Relaxed structures from a DFT study of an ordered monolayer of the thiol C12H26S (R-SH → RS* + H*, R = dodecyl, H* on a surface anion) on bare wurtzite ZnO(10-10)

They can include metastable forms, forms that only their symmetry keeps from distorting, and reference structures, such as a clean host or a free molecule. Many lattices were held, and may come from another functional. Learned potentials proposed many of the starting structures, and made any amorphous part.

A slab (24 C, 52 H, 24 O, 2 S and 24 Zn atoms), relaxed in rev-vdW-DF2 with the first 24 atoms held:
126
Lattice="9.677 0 0 0 5.1962 0 0 0 48" pbc="T T F"
O 1.611 1.972 1
O 4.837 1.972 1
O 8.062 1.972 1
Zn 1.607 0.163 1.344
Zn 4.833 0.163 1.344
Zn 8.059 0.163 1.344
Zn 3.224 2.578 1.815
Zn 6.45 2.578 1.815
Zn 9.676 2.578 1.815
O 3.22 4.541 1.964
O 6.446 4.541 1.964
O 9.671 4.541 1.964
O 0.003 1.941 3.765
O 3.228 1.941 3.765
O 6.454 1.941 3.765
Zn -0.001 5.179 3.878
Zn 3.225 5.179 3.878
Zn 6.45 5.179 3.878
Zn 1.616 2.556 4.675
Zn 4.841 2.556 4.675
Zn 8.067 2.556 4.675
O 1.612 4.53 4.758
O 4.838 4.53 4.758
O 8.064 4.53 4.758
O 4.841 1.935 6.56
O 8.084 1.943 6.605
O 1.599 1.957 6.62
Zn 1.604 5.168 6.645
Zn 4.855 5.159 6.638
Zn 8.068 5.15 6.659
Zn 3.252 2.528 7.559
Zn 6.442 2.525 7.576
Zn 9.666 2.546 7.643
O 0.016 4.542 7.631
O 3.23 4.521 7.592
O 6.441 4.516 7.597
O 3.316 1.932 9.442
O 6.377 1.891 9.417
Zn 3.277 5.17 9.415
Zn 6.539 5.133 9.487
Zn 9.561 5.157 9.517
O 9.662 1.955 9.589
O 1.634 4.505 10.417
O 8.054 4.472 10.437
Zn 1.657 2.451 10.484
O 4.816 4.435 10.514
Zn 7.959 2.536 10.556
Zn 4.874 2.348 10.729
H 1.672 4.913 11.316
H 4.82 4.838 11.41
S 2.697 1.684 12.363
H 7.214 5.064 12.405
S 6.621 2.231 12.475
C 6.954 0.569 13.212
H 2.1 3.89 13.218
H 6.027 0.235 13.71
H 9.003 1.047 13.699
C 2.316 2.916 13.685
H 8.75 3.798 14.143
C 8.101 0.671 14.223
H 1.398 2.57 14.187
H 4.36 3.436 14.157
H 4.109 0.997 14.627
C 3.462 3.053 14.678
C 8.431 4.533 14.906
H 7.848 1.425 14.991
C 3.808 1.747 15.383
H 3.175 3.819 15.424
H 7.511 4.113 15.357
H 0.769 5.042 15.529
H 2.899 1.339 15.869
H 5.815 2.33 15.93
H 0.443 2.587 16.034
C 9.508 4.67 15.99
H 5.645 5.061 16.318
C 4.918 1.899 16.418
H 9.198 0.25 16.716
C 0.119 3.369 16.746
C 5.282 0.576 17.085
H 4.608 2.63 17.189
H 8.855 2.991 17.192
H 2.099 3.941 17.418
H 4.365 0.119 17.51
H 7.253 1.157 17.766
H 1.855 1.459 17.796
C 1.172 3.513 17.85
H 7.035 3.87 18.111
C 6.328 0.716 18.188
C 1.51 2.193 18.548
H 0.823 4.248 18.599
H 5.966 1.438 18.945
C 6.661 4.587 18.868
H 0.586 1.763 18.984
H 3.483 2.782 19.22
H 5.729 4.14 19.269
H 3.29 0.287 19.526
C 2.568 2.325 19.646
H 8.617 5.16 19.591
H 8.363 2.671 19.913
C 7.683 4.719 19.995
C 2.929 0.99 20.301
H 2.211 3.03 20.42
H 7.31 0.245 20.746
H 2.011 0.531 20.72
C 8.006 3.391 20.675
H 4.91 1.534 20.994
H 7.073 2.955 21.088
H 4.655 4.248 21.315
C 3.978 1.103 21.409
H 0.289 3.972 21.387
H 0.087 1.473 21.61
C 9.046 3.5 21.789
C 4.293 4.961 22.078
H 3.629 1.82 22.177
C 9.403 2.149 22.407
H 3.355 4.529 22.475
H 8.676 4.182 22.579
H 6.27 0.298 22.835
H 8.484 1.68 22.806
H 1.7 2.717 23.138
C 5.32 5.075 23.204
C 0.775 2.246 23.513
H 5.541 4.093 23.653
H 1.043 1.254 23.909
H 4.955 0.541 24.007
H 0.411 2.857 24.354

A slab (12 C, 26 H, 16 O, 1 S and 16 Zn atoms), relaxed in rev-vdW-DF2 with the first 16 atoms held:
71
Lattice="6.4513 0 0 0 5.1962 0 0 0 48" pbc="T T F"
O 1.611 1.972 1
O 4.837 1.972 1
Zn 1.607 0.163 1.344
Zn 4.833 0.163 1.344
Zn 3.224 2.578 1.815
Zn 6.45 2.578 1.815
O 3.22 4.541 1.964
O 6.446 4.541 1.964
O 0.003 1.941 3.765
O 3.228 1.941 3.765
Zn 3.225 5.179 3.878
Zn 6.45 5.179 3.878
Zn 1.616 2.556 4.675
Zn 4.841 2.556 4.675
O 1.612 4.53 4.758
O 4.838 4.53 4.758
O 1.667 1.941 6.592
O 4.779 1.948 6.596
Zn 1.645 5.154 6.649
Zn 4.81 5.164 6.655
Zn 0 2.541 7.463
O 6.449 4.522 7.538
Zn 3.218 2.541 7.686
O 3.233 4.539 7.676
O 0.007 1.894 9.3
Zn 0.13 5.127 9.407
Zn 3.115 5.15 9.574
O 3.208 1.956 9.654
O 4.868 4.496 10.408
Zn 4.933 2.424 10.467
Zn 1.469 2.576 10.541
O 1.578 4.499 10.501
H 4.979 4.863 11.312
S 6.334 1.876 12.291
H 3.933 3.607 12.768
H 6.394 4.199 13.01
C 5.973 3.272 13.435
C 4.479 3.408 13.713
H 2.194 5.007 13.945
H 4.083 2.444 14.083
H 4.618 0.267 14.367
H 0.066 3.064 14.371
C 4.159 4.519 14.714
C 2.657 4.714 14.908
H 2.199 3.744 15.186
H 0.33 0.998 15.264
H 2.761 1.531 15.693
H 4.633 4.289 15.688
C 2.323 0.555 15.978
C 0.825 0.729 16.217
H 0.387 4.953 16.517
H 4.957 2.257 16.626
H 2.814 0.275 16.93
H 0.947 2.748 16.983
C 0.511 1.775 17.284
C 5.471 1.953 17.558
H 5.029 0.978 17.838
H 3.188 3.48 18.003
H 1.024 1.502 18.227
H 5.65 3.943 18.384
C 5.188 2.975 18.659
C 3.703 3.191 18.94
H 3.24 2.234 19.251
H 1.407 4.724 19.375
H 5.693 2.654 19.59
H 3.893 0.012 19.691
C 3.439 4.251 20.011
C 1.952 4.452 20.295
H 1.494 3.528 20.684
H 3.963 3.964 20.942
H 1.78 0.053 21.035

A slab (12 C, 26 H, 16 O, 1 S and 16 Zn atoms), relaxed in rev-vdW-DF2 with the first 16 atoms held:
71
Lattice="6.4513 0 0 0 5.1962 0 0 0 48" pbc="T T F"
O 1.611 1.972 1
O 4.837 1.972 1
Zn 1.607 0.163 1.344
Zn 4.833 0.163 1.344
Zn 3.224 2.578 1.815
Zn 6.45 2.578 1.815
O 3.22 4.541 1.964
O 6.446 4.541 1.964
O 0.003 1.941 3.765
O 3.228 1.941 3.765
Zn 3.225 5.179 3.878
Zn 6.45 5.179 3.878
Zn 1.616 2.556 4.675
Zn 4.841 2.556 4.675
O 1.612 4.53 4.758
O 4.838 4.53 4.758
O 1.613 1.935 6.582
O 4.846 1.945 6.605
Zn 1.613 5.149 6.655
Zn 4.844 5.153 6.657
Zn 0.024 2.545 7.573
Zn 3.209 2.541 7.56
O 0.006 4.533 7.62
O 3.225 4.529 7.607
O 0.044 1.928 9.486
O 3.193 1.919 9.464
Zn 3.282 5.139 9.509
Zn 6.405 5.146 9.526
Zn 4.836 2.677 10.138
O 1.616 4.432 10.412
O 4.84 4.526 10.472
Zn 1.624 2.443 10.649
H 1.655 4.933 11.304
S 1.83 1.334 12.593
H 5.881 1.852 12.712
H 5.89 4.591 12.798
C 0.157 1.348 13.373
C 6.12 5.142 13.729
H 4.03 3.282 14.05
H 4.091 0.591 14.118
H 0.481 4.591 14.241
H 0.246 1.968 14.28
C 4.877 5.195 14.621
C 4.317 3.818 14.975
H 2.327 1.936 15.42
H 2.304 4.473 15.405
H 5.105 3.208 15.457
H 5.123 0.542 15.555
C 3.106 3.895 15.904
C 2.566 2.529 16.323
H 0.531 3.164 16.695
H 0.549 0.645 16.808
H 3.363 1.964 16.847
H 3.374 4.476 16.81
C 1.337 2.62 17.227
C 0.807 1.263 17.69
H 5.244 1.938 18.089
H 1.575 3.24 18.113
H 1.614 0.713 18.213
H 5.251 4.603 18.19
C 6.044 1.376 18.61
C 5.493 0.029 19.074
H 3.474 0.718 19.41
H 6.312 1.988 19.494
H 3.437 3.372 19.524
H 6.283 4.673 19.622
C 4.252 0.152 19.958
C 3.69 3.997 20.396
H 4.496 0.761 20.848
H 4.426 3.437 20.996
H 2.779 4.111 21.004

A slab (12 C, 26 H, 16 O, 1 S and 16 Zn atoms), relaxed in rev-vdW-DF2 with the first 16 atoms held:
71
Lattice="-3.2257 5.1962 0 -3.2257 -5.1962 0 0 0 48" pbc="T T F"
O -4.84 1.972 1
O -1.615 1.972 1
Zn -4.844 0.163 1.344
Zn -1.618 0.163 1.344
Zn -3.227 -2.618 1.815
Zn -3.227 2.578 1.815
O -3.231 -0.655 1.964
O -3.231 4.541 1.964
O -3.223 -3.255 3.765
O -3.223 1.941 3.765
Zn -3.227 -0.017 3.878
Zn -3.227 5.179 3.878
Zn -4.836 2.556 4.675
Zn -1.61 2.556 4.675
O -4.839 -0.666 4.758
O -1.613 -0.666 4.758
Zn -4.856 -0.023 6.649
O -1.639 1.943 6.596
O -4.813 1.957 6.595
Zn -1.6 -0.04 6.651
Zn -3.229 -2.609 7.502
O -3.238 -0.615 7.613
O -3.218 4.495 7.599
Zn -3.225 2.512 7.657
O -3.22 -3.282 9.327
Zn -3.143 -0.043 9.508
Zn -0.098 -0.05 9.465
O -3.23 1.955 9.644
O -4.855 -0.689 10.42
Zn -1.72 -2.613 10.499
O -1.609 -0.681 10.466
Zn -1.529 2.405 10.526
H -4.849 -0.377 11.349
S -3.307 -2.846 12.365
H -0.26 -0.091 12.586
H -2.547 0.591 12.78
C -3.685 -4.421 13.238
C -1.92 0.752 13.68
H -3.009 -4.456 14.108
H -4.259 -0.637 14.132
H -2.199 1.738 14.097
H -1.869 -1.317 14.312
C -2.207 -0.341 14.709
C -3.69 -0.435 15.06
H -4.042 0.543 15.442
H -2.842 3.362 15.498
H -1.618 -0.149 15.626
H -3.646 -2.501 15.689
C -4.004 -1.528 16.08
C -2.264 3.566 16.421
H -5.848 -0.65 16.791
H -4.636 2.145 16.91
H -3.428 -1.345 17.007
H -2.212 1.51 17.099
C -2.572 2.492 17.464
C -4.054 2.384 17.821
H -1.196 -1.825 18.163
H -3.173 -4.227 18.354
H -1.989 2.701 18.382
H -3.95 0.353 18.555
C -4.333 1.335 18.897
C -2.584 -4.001 19.264
H -2.967 -3.03 19.637
H -1.701 -0.256 19.784
H -3.755 1.585 19.807
H -5.682 -0.854 19.933
C -6.068 0.111 20.312
C -1.093 -0.034 20.676
H -1.488 0.897 21.117
H -5.48 0.337 21.221
H -1.255 -0.845 21.404

A slab (16 O and 16 Zn atoms), relaxed in rev-vdW-DF2 with the first 16 atoms held:
32
Lattice="-3.2257 5.1962 0 -3.2257 -5.1962 0 0 0 48" pbc="T T F"
O -4.84 1.972 1
O -1.615 1.972 1
Zn -4.844 0.163 1.344
Zn -1.618 0.163 1.344
Zn -3.227 -2.618 1.815
Zn -3.227 2.578 1.815
O -3.231 -0.655 1.964
O -3.231 4.541 1.964
O -3.223 -3.255 3.765
O -3.223 1.941 3.765
Zn -3.227 -0.017 3.878
Zn -3.227 5.179 3.878
Zn -4.836 2.556 4.675
Zn -1.61 2.556 4.675
O -4.839 -0.666 4.758
O -1.613 -0.666 4.758
O -4.841 1.936 6.586
O -1.613 1.935 6.587
Zn -4.836 -0.051 6.669
Zn -1.609 -0.053 6.675
Zn -3.227 -2.62 7.511
Zn -3.228 2.57 7.511
O -3.225 -0.649 7.63
O -3.222 4.542 7.63
O -3.22 -3.26 9.441
O -3.222 1.941 9.442
Zn -3.233 -0.03 9.606
Zn -3.228 5.161 9.602
Zn -4.831 -2.447 10.122
Zn -1.609 -2.443 10.121
O -4.842 -0.623 10.478
O -1.617 -0.618 10.473
